Relaxed structures: Fd-3m Lu2Ti2O7(110) on Pbam Pb3O4(100)

1 cell of Lu2Ti2O7(110) on 2 of Pb3O4(100), with [1-10] along [001]; the film is strained by −0.5% and −2.1% in the plane and +1.3% along its normal. The learned potential PET-MAD placed the film on the substrate, for up to three pairs of terminations. DFT then relaxed up to 6 Å on each side of the interface, with the rest of the substrate held and the rest of the film rigid, and the same atoms of each slab alone.

The interface (24 Lu, 140 O, 42 Pb and 24 Ti atoms), relaxed in r2SCAN+rVV10:
230
Lattice="6.878 0 0 0 9.8833 0 0 0 60.48" pbc="T T F"
O 1.724 1.006 7.393
O 5.163 1.006 7.393
O 0.002 8.006 7.425
O 3.441 8.006 7.425
Pb 0.003 0.054 8.31
Pb 3.442 0.054 8.31
Pb 1.721 3.101 8.444
Pb 5.16 3.101 8.444
Pb 1.721 6.942 8.405
Pb 5.16 6.942 8.405
O 0.003 1.98 9.444
O 3.442 1.98 9.444
O 1.72 8.987 9.487
O 5.159 8.987 9.487
O 1.72 4.048 10.686
O 5.159 4.048 10.686
O 3.436 6.847 10.774
O 6.875 6.847 10.774
Pb 1.723 1.833 11.77
Pb 5.162 1.833 11.77
Pb 0 4.949 11.801
Pb 3.439 4.949 11.801
Pb 1.717 8.053 11.804
Pb 5.156 8.053 11.804
O 0 3.029 12.804
O 3.439 3.029 12.804
O 1.72 5.833 12.901
O 5.159 5.833 12.901
O 1.72 0.891 14.089
O 5.159 0.891 14.089
O 0 7.971 14.186
O 3.439 7.971 14.186
Pb 1.72 3.094 15.144
Pb 5.159 3.094 15.144
Pb 0 0 15.197
Pb 3.439 0 15.197
Pb 1.72 6.789 15.25
Pb 5.159 6.789 15.25
O 0 1.912 16.208
O 3.439 1.912 16.208
O 1.72 8.992 16.305
O 5.159 8.992 16.305
O 1.72 4.051 17.493
O 5.159 4.051 17.493
O 0 6.854 17.59
O 3.439 6.854 17.59
Pb 1.72 1.848 18.548
Pb 5.159 1.848 18.548
Pb 0 4.942 18.601
Pb 3.439 4.942 18.601
Pb 1.72 8.036 18.654
Pb 5.159 8.036 18.654
O 0 3.029 19.612
O 3.439 3.029 19.612
O 1.72 5.833 19.709
O 5.159 5.833 19.709
O 1.72 0.891 20.897
O 5.159 0.891 20.897
O 0 7.971 20.994
O 3.439 7.971 20.994
Pb 0 0 22.005
Pb 3.439 0 22.005
Pb 1.72 3.094 21.952
Pb 5.159 3.094 21.952
Pb 1.72 6.789 22.058
Pb 5.159 6.789 22.058
O 0 1.912 23.016
O 3.439 1.912 23.016
O 1.72 8.992 23.113
O 5.159 8.992 23.113
O 1.72 4.051 24.301
O 5.159 4.051 24.301
O 0 6.854 24.398
O 3.439 6.854 24.398
Pb 5.162 1.85 25.349
Pb 1.714 1.851 25.355
Pb 0 4.942 25.409
Pb 3.438 4.941 25.411
Pb 1.718 8.021 25.455
Pb 5.16 8.021 25.454
O 3.44 3.032 26.41
O 6.876 3.043 26.421
O 1.717 5.826 26.529
O 5.16 5.825 26.529
O 1.695 0.907 27.644
O 5.173 0.911 27.644
O 3.435 7.878 27.74
O 6.874 7.896 27.799
Pb 1.725 3.192 28.738
Pb 5.142 3.184 28.723
Pb 3.434 9.869 28.67
Pb 6.874 -0.001 28.81
Pb 1.717 6.857 28.872
Pb 5.153 6.856 28.871
O 3.433 1.94 29.622
O 6.873 2.007 29.626
O 1.743 8.986 29.761
O 5.126 8.986 29.759
O 1.555 3.682 31.267
O 5.301 3.673 31.274
Ti 6.871 2.586 31.591
Lu 3.441 2.021 31.753
O 1.375 1.19 31.991
O 5.498 1.183 31.989
O 3.435 9.784 32.728
O 3.432 6.17 33.14
O 6.875 8.895 33.134
Lu 1.705 4.689 33.346
Lu 5.158 4.688 33.347
O 6.87 5.891 33.302
Ti 1.641 9.789 33.301
Ti 5.228 9.785 33.304
O 6.872 3.148 33.361
O 3.431 3.314 33.416
O 1.599 1.054 34.741
O 5.267 1.054 34.739
Ti 3.433 7.136 34.725
O 1.957 8.396 34.697
O 4.911 8.392 34.692
Lu 6.873 7.263 34.865
Ti 6.872 2.291 35.156
Lu 3.432 2.44 35.311
O 2.038 5.938 35.329
O 4.825 5.937 35.331
O 1.399 3.49 35.443
O 5.465 3.49 35.441
O 6.869 1.391 36.786
O 6.871 5.613 36.831
O 3.436 8.045 36.817
O 6.872 8.396 36.795
Lu 1.773 9.569 36.82
Lu 5.1 9.578 36.833
O 3.433 1.036 36.899
O 3.433 3.943 36.877
Ti 1.709 4.845 36.851
Ti 5.158 4.843 36.85
O 1.441 3.554 38.319
O 5.427 3.553 38.319
O 1.984 6.011 38.319
O 4.879 6.007 38.32
Lu 3.432 2.314 38.605
Ti 6.872 2.31 38.604
Lu 6.871 7.25 38.606
Ti 3.435 7.25 38.608
O 1.441 1.067 38.892
O 5.42 1.071 38.893
O 1.99 8.494 38.895
O 4.88 8.495 38.894
O 3.433 0.647 40.388
O 6.873 3.097 40.386
O 3.432 3.519 40.387
Lu 1.713 4.782 40.387
Lu 5.154 4.777 40.387
O 6.872 6.043 40.386
O 3.433 6.46 40.386
O 6.872 8.918 40.384
Ti 1.715 9.722 40.385
Ti 5.152 9.725 40.385
O 1.44 1.065 41.88
O 5.423 1.069 41.878
O 1.988 8.495 41.879
O 4.88 8.496 41.879
Lu 3.432 2.308 42.166
Ti 6.874 2.309 42.168
Ti 3.433 7.251 42.164
Lu 6.871 7.256 42.164
O 1.441 3.553 42.454
O 5.429 3.553 42.455
O 1.981 6.012 42.452
O 4.88 6.008 42.452
O 3.433 1.101 43.946
O 6.872 1.519 43.945
O 3.433 3.977 43.943
Ti 1.713 4.783 43.945
Ti 5.154 4.78 43.945
O 6.872 5.588 43.948
O 3.434 8.038 43.946
O 6.871 8.461 43.947
Lu 1.715 9.719 43.946
Lu 5.152 9.724 43.946
O 1.441 3.554 45.438
O 5.427 3.553 45.438
O 1.984 6.011 45.438
O 4.879 6.007 45.439
Lu 3.432 2.314 45.724
Ti 6.872 2.31 45.723
Lu 6.871 7.25 45.726
Ti 3.435 7.25 45.727
O 1.441 1.067 46.012
O 5.42 1.071 46.012
O 1.99 8.494 46.014
O 4.88 8.495 46.013
O 3.435 0.622 47.479
O 6.871 3.096 47.537
Lu 1.658 4.63 47.532
Lu 5.207 4.628 47.531
O 6.871 5.98 47.468
O 6.873 8.89 47.471
Ti 1.72 9.797 47.497
Ti 5.154 9.799 47.496
O 3.432 3.436 47.578
O 3.431 6.331 47.567
O 2.032 8.448 48.914
O 4.832 8.448 48.91
O 1.389 1.033 48.989
O 5.474 1.034 48.992
Lu 6.873 7.391 49.054
Ti 3.434 7.242 49.177
Ti 6.875 2.228 49.62
Lu 3.435 2.384 49.563
O 1.449 3.494 49.715
O 5.42 3.494 49.715
O 1.851 6.035 49.681
O 5.009 6.034 49.681
O 3.435 8.066 51.005
O 6.869 8.225 50.977
Lu 1.709 9.664 51.046
Lu 5.155 9.668 51.045
O 3.432 0.969 51.092
Ti 1.789 4.908 51.127
Ti 5.077 4.908 51.127
O 6.873 1.245 51.195
O 3.434 3.989 51.264
O 6.873 4.903 51.662
O 2.075 6.078 52.549
O 4.794 6.08 52.55
Lu 6.871 7.143 52.721
Ti 3.434 7.582 52.734
O 1.846 8.56 53.04
O 5.021 8.564 53.041

The strained slab of Fd-3m Lu2Ti2O7(110) alone (24 Lu, 84 O and 24 Ti atoms), relaxed in r2SCAN+rVV10:
132
Lattice="6.878 0 0 0 9.8833 0 0 0 35.84" pbc="T T F"
O 1.584 3.649 7.122
O 5.276 3.65 7.121
Lu 3.43 2.217 7.421
Ti 6.869 2.675 7.392
O 1.371 1.181 7.593
O 5.49 1.181 7.594
O 3.43 0.01 8.464
O 3.43 6.171 8.935
O 6.869 8.957 8.879
Ti 1.635 9.876 9.003
Ti 5.224 9.876 9.003
O 6.869 3.15 9.121
Lu 1.71 4.724 9.106
Lu 5.15 4.724 9.106
O 6.869 5.902 9.084
O 3.43 3.295 9.151
O 1.581 1.123 10.447
O 1.965 8.461 10.412
O 4.896 8.461 10.416
O 5.278 1.121 10.45
Ti 3.429 7.189 10.49
Lu 6.871 7.352 10.563
Ti 6.87 2.323 10.935
Lu 3.43 2.459 11.059
O 2.025 6.007 11.112
O 4.833 6.006 11.113
O 1.4 3.537 11.176
O 5.46 3.536 11.176
O 6.87 1.399 12.533
O 6.869 8.409 12.536
O 3.429 1.054 12.64
O 3.43 3.955 12.626
Ti 1.709 4.88 12.598
Ti 5.151 4.879 12.597
O 6.868 5.604 12.623
O 3.429 8.075 12.563
Lu 1.768 9.587 12.579
Lu 5.089 9.583 12.566
O 1.438 3.579 14.074
O 5.424 3.578 14.074
O 1.981 6.035 14.074
O 4.876 6.032 14.075
Lu 3.429 2.339 14.359
Ti 6.869 2.335 14.359
Ti 3.432 7.275 14.363
Lu 6.868 7.274 14.361
O 1.438 1.092 14.647
O 5.417 1.095 14.647
O 1.986 8.519 14.65
O 4.877 8.52 14.649
O 3.43 0.672 16.143
O 6.87 3.122 16.141
O 3.428 3.544 16.142
Lu 1.71 4.807 16.141
Lu 5.151 4.802 16.141
O 6.869 6.068 16.141
O 3.43 6.485 16.14
O 6.869 8.943 16.139
Ti 1.712 9.747 16.14
Ti 5.148 9.75 16.14
O 1.437 1.09 17.634
O 5.42 1.094 17.633
O 1.985 8.52 17.633
O 4.877 8.521 17.634
Lu 3.429 2.333 17.921
Ti 6.871 2.334 17.922
Ti 3.43 7.276 17.918
Lu 6.868 7.28 17.919
O 1.438 3.578 18.208
O 5.425 3.578 18.209
O 1.978 6.037 18.207
O 4.877 6.033 18.207
O 3.43 1.126 19.7
O 6.869 1.544 19.7
O 3.43 4.001 19.698
Ti 1.709 4.808 19.699
Ti 5.151 4.805 19.7
O 6.869 5.613 19.702
O 3.431 8.063 19.701
O 6.867 8.486 19.702
Lu 1.712 9.744 19.701
Lu 5.149 9.749 19.701
O 1.438 3.579 21.193
O 5.424 3.578 21.193
O 1.981 6.035 21.193
O 4.876 6.032 21.194
Lu 3.429 2.339 21.478
Ti 6.869 2.335 21.478
Ti 3.432 7.275 21.482
Lu 6.868 7.274 21.48
O 1.438 1.092 21.766
O 5.417 1.095 21.767
O 1.986 8.519 21.769
O 4.877 8.52 21.768
O 3.432 0.647 23.234
O 6.868 6.005 23.222
O 6.87 8.915 23.225
O 6.868 3.121 23.292
O 3.429 3.461 23.332
Lu 1.655 4.655 23.286
Lu 5.204 4.653 23.286
O 3.427 6.356 23.322
Ti 1.717 9.822 23.252
Ti 5.151 9.824 23.251
O 1.386 1.058 24.744
O 5.471 1.059 24.747
O 2.029 8.473 24.669
O 4.829 8.473 24.665
Lu 6.87 7.415 24.809
Ti 3.431 7.267 24.932
Lu 3.432 2.409 25.318
Ti 6.871 2.253 25.375
O 1.848 6.059 25.436
O 5.006 6.059 25.436
O 1.446 3.519 25.47
O 5.417 3.519 25.469
O 6.866 8.25 26.732
O 3.429 0.994 26.846
O 3.432 8.091 26.76
Lu 1.706 9.689 26.801
Lu 5.152 9.693 26.8
O 6.869 1.27 26.95
Ti 1.786 4.933 26.882
Ti 5.074 4.933 26.882
O 3.431 4.014 27.019
O 6.87 4.928 27.417
O 2.072 6.103 28.304
O 4.791 6.105 28.305
Lu 6.868 7.168 28.475
Ti 3.431 7.607 28.489
O 1.843 8.585 28.794
O 5.018 8.589 28.796
